Relaxed structures from a DFT study of a Si dangling bond (backed by two Si and one O) near the interface of SiO2 on Si(001)

They can include metastable forms and reference structures, such as a clean host or a free molecule. Learned potentials proposed many of the starting structures, and made any amorphous part.

A reaction's end (ClH5O86Si166), relaxed in r2SCAN:
258
Lattice="12.1738 0 0 0 12.1738 0 -0.3008 0.1299 29.8115" pbc="T T T"
O 0.976 8.328 0.002
O 5.98 6.071 0.104
Si 9.366 11.247 0.12
O 3.816 1.386 0.214
Si 2.47 8.952 0.407
Si 2.265 0.923 0.539
O 10.424 10.085 0.484
Si 4.491 5.554 0.639
Si 11.738 7.678 0.633
Si 7.12 10.565 0.632
Si 5.292 1.921 0.703
Si 11.914 3.907 0.73
Si 7.466 6.621 0.677
Si 9.567 3.283 0.895
O 9.888 0.301 1.021
Si 2.327 10.982 1.682
Si 3.525 7.341 1.825
Si 6.118 0.078 1.926
Si 1.12 2.433 1.948
Si 7.207 8.589 1.938
Si 10.915 9.428 1.928
Si 8.419 4.965 2.034
Si 12.109 5.866 1.98
Si 4.825 3.737 2.071
Si 9.667 1.394 2.222
Si 4.178 11.558 3.147
Si 5.33 8.008 3.244
Si 0.521 10.416 3.165
Si 2.923 3.139 3.315
Si 1.771 6.639 3.258
Si 9.046 9.091 3.333
Si 7.809 0.687 3.434
Si 6.649 4.282 3.409
Si 10.255 5.553 3.384
Si 11.588 1.781 3.45
Si 1.129 8.547 4.542
Si 3.548 1.217 4.561
Si 5.997 6.176 4.642
Si 4.755 9.802 4.63
Si 10.881 3.677 4.692
Si 2.368 4.916 4.721
Si 8.446 10.959 4.67
Si -0.045 12.108 4.723
Si 7.208 2.48 4.787
Si 9.657 7.34 4.76
Si 1.783 0.606 6.017
Si 5.334 1.83 6.018
Si 0.525 4.303 6.045
Si 4.206 5.525 6.037
Si 11.527 7.968 6.019
Si 2.933 9.153 5.973
Si 6.598 10.365 6.011
Si 10.264 11.554 6.046
Si 9.069 3.069 6.076
Si 7.805 6.731 6.058
Si 9.671 1.225 7.396
Si 1.145 2.451 7.366
Si 4.778 3.67 7.378
Si 8.432 4.898 7.41
Si -0.07 6.131 7.389
Si 3.57 7.35 7.376
Si 7.209 8.555 7.407
Si 10.881 9.752 7.417
Si 2.359 10.962 7.38
Si 5.987 12.191 7.377
Si 7.824 0.633 8.731
Si 11.496 1.853 8.74
Si 2.958 3.074 8.736
Si 10.273 5.516 8.746
Si 1.756 6.72 8.745
Si 4.173 11.569 8.746
Si 6.602 4.263 8.751
Si 5.393 7.933 8.764
Si 9.045 9.139 8.771
Si 0.531 10.389 8.757
Si -0.073 0.05 10.114
Si 3.561 1.242 10.09
Si 7.232 2.451 10.111
Si 10.897 3.686 10.104
Si 2.373 4.893 10.109
Si 5.987 6.081 10.123
Si 9.639 7.297 10.132
Si 1.124 8.541 10.089
Si 4.788 9.76 10.112
Si 8.436 10.993 10.098
Si 5.39 1.842 11.444
Si 2.951 9.13 11.434
Si 1.745 0.658 11.482
Si 9.062 3.093 11.464
Si 0.568 4.269 11.469
Si 4.173 5.486 11.514
Si 7.814 6.662 11.497
Si 11.482 7.914 11.456
Si 6.611 10.392 11.459
Si 10.261 11.623 11.452
Si 9.68 1.29 12.824
Si -0.036 6.088 12.812
Si 3.533 7.338 12.844
Si 7.182 8.531 12.769
Si 10.838 9.761 12.757
Si 2.341 10.954 12.758
Si 5.996 12.222 12.827
Si 1.183 2.48 12.895
Si 4.806 3.632 12.852
Si 8.442 4.852 12.916
Si 8.989 9.173 14.088
Si 0.514 10.31 14.077
Si 4.142 11.549 14.132
Si 7.827 0.748 14.164
Si 11.493 1.9 14.219
Si 10.353 5.486 14.188
Si 1.745 6.677 14.242
Si 5.37 7.976 14.158
Si 3.049 3.005 14.29
Si 6.577 4.221 14.284
Si 9.724 7.387 15.414
Si 8.338 11.028 15.398
Si -0.073 12.146 15.403
Si 5.972 6.168 15.487
Si 1.072 8.528 15.543
Si 4.779 9.779 15.549
Si 3.592 1.095 15.632
Si 2.506 4.881 15.611
Si 10.915 3.699 15.664
Si 7.155 2.394 15.763
Si 7.938 6.621 16.639
Si 10.282 11.368 16.611
Si 1.783 0.094 16.821
Si 2.839 9.342 16.819
Si 6.436 10.93 16.786
Si 8.873 3.577 16.921
Si 0.683 4.312 16.94
Si 11.274 8.421 16.856
Si 5.539 1.051 17.006
Si 4.311 5.569 17.023
O 8.289 5.098 17.112
O 10.743 9.922 17.186
O 2.324 10.807 17.325
O 0.406 5.768 17.616
H 4.811 4.344 17.719
O 7.853 7.656 17.899
Cl 9.878 0.4 18.217
O 1.284 0.751 18.222
O 1.044 3.337 18.201
O 3.076 8.417 18.166
O 6.871 10.172 18.188
O 11.375 7.851 18.384
O 9.154 3.195 18.484
Si 4.15 7.295 18.665
Si 7.03 8.689 18.823
Si 11.732 6.358 18.857
O 10.381 5.506 19.029
O 5.545 8.069 18.976
Si 1.588 2.086 19.065
Si 4.614 1.354 19.214
O 3.2 2.193 19.258
Si 9.666 4.199 19.646
O 4.34 12.027 19.813
O 3.712 6.717 20.141
O 5.635 2.146 20.196
O 0.453 6.356 20.182
O 7.838 8.832 20.212
O 0.786 1.977 20.468
O 10.764 3.417 20.5
O 8.431 4.71 20.523
H 2.14 11.014 20.581
O 6.065 5.737 20.826
O 8.013 1.495 21.1
H 2.409 8.008 21.121
Si 3.466 11.4 21.055
O 10.599 0.889 21.228
Si 11.544 2.214 21.213
O 8.711 11.162 21.162
Si 4.69 6.364 21.408
Si 6.557 2.045 21.522
Si 8.123 9.707 21.545
Si 7.26 4.953 21.577
Si 9.105 0.455 21.69
Si 0.554 6.949 21.678
O 4.209 10.111 21.689
O 1.73 8.049 21.802
O 6.721 3.531 22.14
O 11.326 7.644 22.064
O 3.344 0.364 22.204
O 5.039 7.71 22.218
O 3.985 5.248 22.335
O 6.722 9.815 22.332
O 9.2 9.029 22.519
O 5.862 1.081 22.636
O 0.791 5.675 22.646
Si 5.23 9.267 22.602
O 11.802 2.7 22.736
O 7.741 5.86 22.831
Si 4.336 1.142 23.209
O 3.897 2.69 23.177
O 9.959 4.592 23.206
Si 10.398 8.24 23.23
O 8.991 0.538 23.306
Si 3.868 4.235 23.594
Si 10.997 3.538 23.862
Si 8.952 5.665 23.888
O 9.745 7.049 24.124
Si 1.077 5.316 24.187
O 11.295 9.159 24.225
O 4.977 9.441 24.202
O 2.448 4.494 24.309
O 11.291 0.252 24.461
Si 9.842 0.95 24.607
O 4.248 0.454 24.68
O 5.042 4.518 24.681
O 10.095 2.538 24.75
O -0.107 4.358 24.757
O 1.155 6.684 25.026
O 1.697 12.002 24.96
O 4.805 7.059 25.138
O 8.412 5.109 25.295
Si 5.436 8.513 25.455
O 7.063 8.497 25.6
Si 0.219 12.169 25.603
Si 11.184 9.387 25.834
Si 3.087 12.283 25.758
O 9.077 0.469 25.923
Si 4.948 5.625 25.861
O 9.591 9.432 26.094
O -0.244 10.763 26.299
Si 1.125 7.387 26.479
O 2.267 8.533 26.507
O 0.314 1.33 26.561
O 11.87 8.145 26.637
Si 8.076 9.266 26.615
O 2.912 1.403 26.727
O 3.313 11.014 26.73
Si 7.751 5.071 26.759
O 3.68 5.257 26.772
O 6.285 5.748 26.75
O 7.459 10.754 26.81
O 4.826 8.983 26.885
O 7.45 3.548 27.192
Si 8.278 12.096 27.193
Si 3.33 9.489 27.259
Si 1.559 1.935 27.454
O 1.75 3.555 27.615
O 1.386 6.215 27.588
O 7.26 1.027 27.769
Si 2.477 5.012 27.812
O 8.729 5.865 27.783
O 8.172 8.469 28.017
Si 7.281 2.51 28.41
O 9.323 11.724 28.368
Si 8.74 7.156 28.797
O 3.027 9.391 28.848
O 1.274 1.213 28.88
H -0.161 4.274 29.132
O 5.889 2.614 29.248
H 6.037 10.477 29.198
O 3.158 5.159 29.278
O 10.272 7.426 29.323
O 8.561 2.786 29.351

A reaction's end (ClH6O86Si166, net moment 1 μB), relaxed in r2SCAN:
259
Lattice="12.1738 0 0 0 12.1738 0 -0.3008 0.1299 29.8115" pbc="T T T"
O 0.974 8.323 0
O 5.976 6.07 0.096
Si 9.364 11.239 0.126
O 3.818 1.384 0.211
Si 2.468 8.943 0.412
Si 2.268 0.92 0.545
O 10.424 10.077 0.484
Si 4.488 5.553 0.634
Si 11.735 7.672 0.627
Si 7.119 10.561 0.631
Si 5.296 1.922 0.693
Si 11.916 3.902 0.725
Si 7.466 6.615 0.664
Si 9.568 3.279 0.889
O 9.891 0.294 1.023
Si 2.328 10.978 1.681
Si 3.525 7.336 1.827
Si 6.12 0.079 1.918
Si 1.122 2.432 1.948
Si 7.209 8.583 1.929
Si 10.917 9.421 1.927
Si 8.42 4.963 2.025
Si 12.109 5.862 1.974
Si 4.827 3.736 2.063
Si 9.669 1.393 2.219
Si 4.18 11.559 3.141
Si 5.332 8.007 3.238
Si 0.521 10.415 3.162
Si 2.926 3.141 3.31
Si 1.768 6.637 3.255
Si 9.045 9.088 3.328
Si 7.809 0.687 3.429
Si 11.588 1.782 3.447
Si 6.65 4.283 3.4
Si 10.254 5.553 3.377
Si 1.13 8.547 4.537
Si 3.55 1.219 4.553
Si 5.999 6.176 4.634
Si 4.758 9.804 4.622
Si 10.881 3.679 4.686
Si 2.369 4.916 4.717
Si 8.447 10.959 4.662
Si -0.044 12.108 4.718
Si 7.208 2.481 4.779
Si 9.658 7.339 4.753
Si 1.785 0.609 6.008
Si 5.335 1.832 6.009
Si 0.525 4.305 6.038
Si 4.208 5.528 6.029
Si 7.806 6.732 6.05
Si 11.527 7.97 6.011
Si 2.936 9.156 5.963
Si 6.6 10.367 6.003
Si 10.264 11.556 6.039
Si 9.068 3.071 6.068
Si 9.67 1.228 7.388
Si 1.145 2.454 7.357
Si 4.779 3.674 7.367
Si 8.432 4.9 7.402
Si -0.068 6.134 7.381
Si 3.574 7.355 7.366
Si 7.211 8.557 7.397
Si 10.882 9.755 7.409
Si 2.363 10.966 7.37
Si 5.99 12.194 7.368
Si 7.823 0.638 8.725
Si 11.495 1.858 8.729
Si 2.959 3.078 8.725
Si 6.602 4.266 8.741
Si 10.274 5.521 8.735
Si 1.76 6.726 8.732
Si 0.534 10.395 8.744
Si 4.177 11.573 8.736
Si 5.396 7.937 8.755
Si 9.045 9.143 8.761
Si -0.073 0.056 10.101
Si 3.567 1.248 10.077
Si 7.231 2.459 10.104
Si 10.897 3.693 10.092
Si 2.378 4.899 10.095
Si 5.987 6.084 10.112
Si 9.64 7.302 10.121
Si 1.131 8.549 10.074
Si 4.795 9.766 10.102
Si 8.435 10.995 10.089
Si 5.389 1.851 11.44
Si 11.487 7.926 11.437
Si 2.959 9.131 11.422
Si 10.261 11.627 11.439
Si 1.749 0.665 11.46
Si 9.062 3.103 11.453
Si 0.569 4.283 11.45
Si 4.175 5.487 11.506
Si 7.815 6.664 11.484
Si 6.612 10.399 11.456
Si 10.841 9.767 12.744
Si 2.35 10.963 12.734
Si 5.996 0.059 12.823
Si 9.677 1.294 12.805
Si -0.031 6.105 12.793
Si 3.539 7.34 12.834
Si 7.179 8.529 12.757
Si 1.195 2.493 12.865
Si 4.808 3.64 12.854
Si 8.443 4.86 12.908
Si 8.992 9.169 14.071
Si 0.527 10.31 14.053
Si 4.135 11.564 14.119
Si 7.829 0.766 14.159
Si 11.501 1.914 14.172
Si 10.359 5.51 14.165
Si 1.746 6.688 14.231
Si 5.373 7.971 14.151
Si 3.038 3.022 14.285
Si 6.586 4.22 14.287
Si 9.724 7.398 15.419
Si 8.32 11.024 15.364
Si -0.03 12.175 15.355
Si 5.978 6.167 15.491
Si 1.079 8.539 15.534
Si 4.772 9.784 15.518
Si 3.589 1.115 15.622
Si 10.935 3.709 15.607
Si 2.491 4.898 15.613
Si 7.168 2.403 15.781
Si 10.315 11.37 16.491
Si 7.944 6.615 16.651
Si 1.795 0.106 16.811
Si 11.284 8.442 16.849
Si 2.848 9.351 16.81
Si 6.417 10.93 16.761
Si 8.929 3.592 16.895
Si 0.666 4.317 16.939
Si 5.529 1.05 16.992
Si 4.304 5.568 17.017
O 8.319 5.098 17.128
O 10.767 9.959 17.163
O 2.33 10.817 17.316
O 0.305 5.747 17.626
H 4.793 4.336 17.707
H 9.443 0.179 17.77
O 7.856 7.634 17.92
O 6.788 10.109 18.134
O 1.265 0.76 18.204
O 1.056 3.344 18.193
O 3.09 8.426 18.156
O 9.401 3.238 18.416
O 11.392 7.895 18.382
Cl 8.312 0.536 18.573
Si 4.137 7.282 18.667
Si 7.009 8.667 18.822
Si 11.719 6.405 18.889
O 5.543 8.018 19.008
Si 1.588 2.087 19.058
Si 4.618 1.336 19.217
O 10.345 5.627 19.187
O 3.2 2.177 19.258
Si 9.702 4.225 19.662
O 4.33 12.013 19.82
O 3.685 6.701 20.137
O 5.645 2.112 20.207
O 0.514 6.425 20.164
O 7.828 8.873 20.197
O 0.778 1.978 20.456
O 8.359 4.577 20.461
O 10.795 3.473 20.551
H 2.129 11.004 20.586
O 6.059 5.748 20.802
Si 3.456 11.387 21.062
O 10.58 0.91 21.194
O 8.014 1.563 21.236
Si 11.544 2.223 21.218
H 2.421 8.085 21.169
O 8.688 11.18 21.221
Si 4.677 6.351 21.394
Si 7.237 4.933 21.544
Si 6.526 2.059 21.567
Si 8.109 9.711 21.554
Si 9.103 0.475 21.722
Si 0.58 6.976 21.68
O 4.197 10.092 21.688
O 1.753 8.071 21.859
O 11.34 7.657 22.049
O 3.329 0.34 22.221
O 6.63 3.561 22.16
O 5.016 7.691 22.22
O 3.989 5.22 22.317
O 6.708 9.788 22.345
O 9.194 9.01 22.504
O 0.797 5.684 22.631
Si 5.214 9.247 22.606
O 5.835 1.082 22.666
O 11.813 2.667 22.752
O 7.78 5.85 22.766
Si 4.309 1.129 23.23
O 3.855 2.673 23.194
O 9.965 4.561 23.2
Si 10.4 8.234 23.215
O 9.032 0.528 23.339
Si 3.866 4.225 23.588
Si 11.014 3.526 23.869
Si 8.96 5.649 23.856
O 9.758 7.029 24.1
Si 1.082 5.33 24.175
O 11.287 9.154 24.219
O 4.958 9.425 24.205
O 2.455 4.516 24.307
O 11.317 0.245 24.474
Si 9.873 0.949 24.634
O 4.244 0.441 24.701
O -0.096 4.369 24.747
O 5.042 4.504 24.675
O 10.126 2.537 24.784
O 1.157 6.701 25.012
O 1.708 11.974 24.991
O 4.799 7.043 25.136
O 8.39 5.111 25.261
Si 5.426 8.498 25.455
O 7.055 8.491 25.596
Si 0.229 12.151 25.623
Si 11.176 9.376 25.83
Si 3.094 12.27 25.787
O 9.105 0.468 25.948
Si 4.945 5.608 25.857
O 9.582 9.419 26.086
O -0.251 10.746 26.31
Si 1.121 7.386 26.472
O 2.257 8.539 26.514
O 0.32 1.315 26.576
O 11.86 8.132 26.631
Si 8.068 9.263 26.608
O 2.916 1.397 26.747
Si 7.752 5.068 26.737
O 6.282 5.734 26.745
O 3.682 5.237 26.773
O 7.459 10.755 26.8
O 3.33 11.01 26.764
O 4.822 8.962 26.889
O 7.466 3.544 27.179
Si 8.281 12.091 27.196
Si 3.333 9.477 27.27
Si 1.56 1.928 27.466
O 1.746 3.549 27.621
O 1.385 6.207 27.573
O 7.261 1.024 27.767
Si 2.474 5.006 27.808
O 8.733 5.871 27.753
O 8.166 8.47 28.013
Si 7.285 2.51 28.399
O 9.318 11.711 28.375
Si 8.738 7.151 28.781
O 1.269 1.209 28.892
O 3.035 9.371 28.86
H -0.159 4.271 29.128
O 5.892 2.617 29.237
H 6.042 10.477 29.192
O 8.563 2.784 29.345
O 3.15 5.163 29.276
O 10.268 7.422 29.316

A reaction's end (ClH6O86Si166, net moment 1 μB), relaxed in r2SCAN:
259
Lattice="12.1738 0 0 0 12.1738 0 -0.3008 0.1299 29.8115" pbc="T T T"
O 5.972 6.068 0.091
Si 9.365 11.24 0.125
O 3.814 1.381 0.209
Si 2.465 8.948 0.41
Si 2.265 0.915 0.537
O 10.427 10.08 0.482
Si 4.48 5.552 0.625
Si 11.733 7.673 0.622
Si 7.12 10.562 0.63
Si 5.288 1.921 0.7
Si 11.913 3.902 0.72
Si 7.46 6.614 0.66
Si 9.567 3.279 0.89
O 9.891 0.297 1.02
Si 2.326 10.979 1.684
Si 3.523 7.337 1.821
Si 6.118 0.078 1.919
Si 1.12 2.43 1.94
Si 7.208 8.583 1.927
Si 10.917 9.421 1.925
Si 8.418 4.964 2.023
Si 12.109 5.862 1.968
Si 4.819 3.738 2.062
Si 9.669 1.393 2.219
Si 4.18 11.559 3.142
Si 5.331 8.007 3.235
Si 0.52 10.414 3.164
Si 2.921 3.139 3.307
Si 1.768 6.637 3.251
Si 9.045 9.088 3.325
Si 7.809 0.687 3.428
Si 11.59 1.781 3.445
Si 6.647 4.283 3.397
Si 10.255 5.552 3.372
Si 1.133 8.546 4.537
Si 3.551 1.22 4.554
Si 6 6.177 4.631
Si 4.761 9.804 4.621
Si 10.883 3.679 4.683
Si 2.369 4.916 4.714
Si 9.663 7.338 4.748
Si 8.45 10.96 4.661
Si -0.043 12.109 4.718
Si 7.208 2.483 4.776
Si 1.786 0.609 6.01
Si 5.337 1.835 6.01
Si 0.526 4.306 6.037
Si 4.209 5.528 6.026
Si 7.812 6.731 6.044
Si 11.53 7.969 6.01
Si 2.939 9.157 5.962
Si 6.604 10.368 6.003
Si 10.266 11.556 6.04
Si 9.069 3.072 6.065
Si 9.673 1.231 7.387
Si 1.149 2.456 7.358
Si 4.782 3.676 7.37
Si 8.435 4.901 7.4
Si -0.065 6.134 7.381
Si 3.58 7.355 7.363
Si 7.221 8.555 7.391
Si 10.888 9.755 7.409
Si 2.367 10.966 7.371
Si 5.995 12.197 7.367
Si 7.828 0.642 8.727
Si 11.497 1.862 8.73
Si 2.963 3.08 8.727
Si 6.606 4.269 8.745
Si 10.276 5.519 8.735
Si 1.766 6.729 8.728
Si 5.409 7.932 8.746
Si 0.539 10.394 8.746
Si 4.183 11.574 8.734
Si 9.052 9.143 8.761
Si -0.069 0.058 10.098
Si 3.572 1.249 10.079
Si 7.24 2.464 10.109
Si 10.904 3.697 10.098
Si 2.384 4.906 10.093
Si 5.995 6.088 10.119
Si 9.644 7.3 10.121
Si 1.138 8.547 10.076
Si 4.812 9.761 10.086
Si 8.443 10.998 10.088
Si 5.397 1.852 11.442
Si 11.49 7.92 11.436
Si 2.983 9.125 11.403
Si 6.619 10.401 11.449
Si 10.268 11.631 11.439
Si 1.75 0.668 11.459
Si 9.07 3.11 11.464
Si 0.579 4.293 11.452
Si 4.179 5.49 11.509
Si 7.822 6.671 11.494
Si 10.837 9.761 12.735
Si 2.358 10.953 12.707
Si 6.003 0.055 12.821
Si 9.685 1.297 12.812
Si -0.027 6.108 12.807
Si 3.54 7.342 12.837
Si 7.185 8.543 12.763
Si 1.199 2.498 12.864
Si 4.815 3.642 12.855
Si 8.456 4.871 12.925
Si 0.544 10.273 14.012
Si 8.994 9.184 14.079
Si 4.128 11.567 14.104
Si 7.837 0.762 14.163
Si 11.512 1.921 14.174
Si 10.368 5.523 14.199
Si 1.747 6.699 14.247
Si 5.377 7.971 14.152
Si 3.048 3.018 14.286
Si 6.591 4.228 14.291
Si 0.154 12.183 15.202
Si 9.721 7.433 15.442
Si 8.317 11.025 15.38
Si 5.989 6.174 15.502
Si 4.737 9.782 15.502
Si 3.615 1.114 15.622
Si 10.944 3.708 15.64
Si 2.505 4.897 15.61
Si 1.068 8.554 15.552
Si 7.178 2.4 15.772
Si 7.952 6.616 16.674
Si 6.383 10.912 16.73
Si 1.813 0.117 16.795
H 10.834 0.448 16.761
Si 2.836 9.368 16.827
Si 8.923 3.575 16.905
Si 0.682 4.348 16.947
Si 11.259 8.541 16.857
Si 5.554 1.048 16.994
Si 4.31 5.574 17.02
Si 9.953 11.439 16.952
O 8.325 5.089 17.134
O 10.843 10.097 17.175
O 2.341 10.839 17.347
O 0.351 5.817 17.577
H 4.801 4.347 17.718
O 7.852 7.63 17.952
O 1.206 0.813 18.137
O 6.749 10.099 18.11
O 1.049 3.407 18.236
O 3.093 8.435 18.167
O 9.294 3.159 18.444
O 11.327 7.917 18.368
Si 4.135 7.284 18.672
Cl 8.99 12.042 18.655
Si 11.706 6.419 18.833
Si 6.997 8.678 18.832
Si 1.562 2.1 19.04
O 5.539 8.015 19.038
O 10.378 5.543 19.066
Si 4.604 1.327 19.198
O 3.178 2.149 19.226
Si 9.699 4.191 19.635
O 4.338 12.002 19.809
O 0.473 6.434 20.128
O 3.684 6.683 20.136
O 5.609 2.131 20.189
O 7.819 8.937 20.196
O 0.771 1.96 20.448
O 10.786 3.447 20.536
O 8.401 4.638 20.459
H 2.125 11.01 20.564
O 6.07 5.733 20.809
Si 3.452 11.382 21.046
O 7.984 1.458 21.091
H 2.417 8.1 21.133
O 10.586 0.908 21.248
Si 11.549 2.219 21.229
Si 4.683 6.336 21.389
O 8.739 11.149 21.412
Si 6.535 2.026 21.512
Si 7.261 4.924 21.542
Si 0.571 6.99 21.639
Si 8.094 9.688 21.605
O 4.178 10.081 21.682
Si 9.101 0.496 21.764
O 1.709 8.127 21.783
O 11.323 7.629 22.044
O 6.705 3.515 22.122
O 3.331 0.342 22.198
O 5 7.678 22.22
O 4.003 5.198 22.305
O 6.68 9.776 22.365
O 9.131 8.889 22.525
O 5.845 1.064 22.629
O 0.854 5.709 22.589
Si 5.184 9.234 22.61
O 11.833 2.683 22.757
O 7.774 5.828 22.786
Si 4.323 1.118 23.207
O 3.879 2.664 23.191
O 9.947 4.516 23.201
Si 10.385 8.182 23.222
O 8.982 0.742 23.359
Si 3.882 4.215 23.583
Si 11.044 3.542 23.882
Si 8.958 5.612 23.87
Si 1.117 5.363 24.139
O 9.787 6.971 24.126
O 11.263 9.137 24.199
O 4.921 9.411 24.207
O 2.468 4.515 24.292
O 11.27 0.232 24.471
O 4.241 0.424 24.675
Si 9.868 1.012 24.668
O -0.078 4.433 24.719
O 5.058 4.503 24.667
O 10.219 2.573 24.873
O 1.204 6.734 24.974
O 1.69 11.975 24.957
O 4.786 7.037 25.151
O 8.386 5.075 25.271
Si 5.41 8.496 25.459
O 7.04 8.497 25.589
Si 0.212 12.139 25.6
Si 11.167 9.36 25.811
Si 3.08 12.266 25.754
Si 4.949 5.597 25.858
O 9.078 0.507 25.958
O 9.576 9.409 26.077
O -0.252 10.727 26.283
Si 1.128 7.384 26.449
O 2.252 8.543 26.524
O 0.31 1.295 26.564
O 11.857 8.113 26.603
Si 8.061 9.26 26.601
O 2.904 1.395 26.711
Si 7.749 5.052 26.747
O 6.284 5.73 26.747
O 3.311 11.012 26.741
O 3.688 5.203 26.767
O 7.462 10.756 26.793
O 4.815 8.971 26.893
O 7.454 3.53 27.188
Si 8.271 12.095 27.203
Si 3.325 9.488 27.27
Si 1.552 1.913 27.45
O 1.384 6.19 27.536
O 1.737 3.534 27.615
O 7.244 1.011 27.792
Si 2.47 4.991 27.795
O 8.732 5.86 27.758
O 8.158 8.461 28.003
Si 7.275 2.503 28.413
O 9.317 11.71 28.371
Si 8.734 7.148 28.778
O 1.275 1.191 28.877
O 3.031 9.393 28.86
H -0.164 4.27 29.122
O 5.883 2.622 29.247
H 6.044 10.478 29.19
O 3.139 5.165 29.266
O 10.264 7.426 29.311
O 8.558 2.779 29.351
O 0.672 8.454 29.805
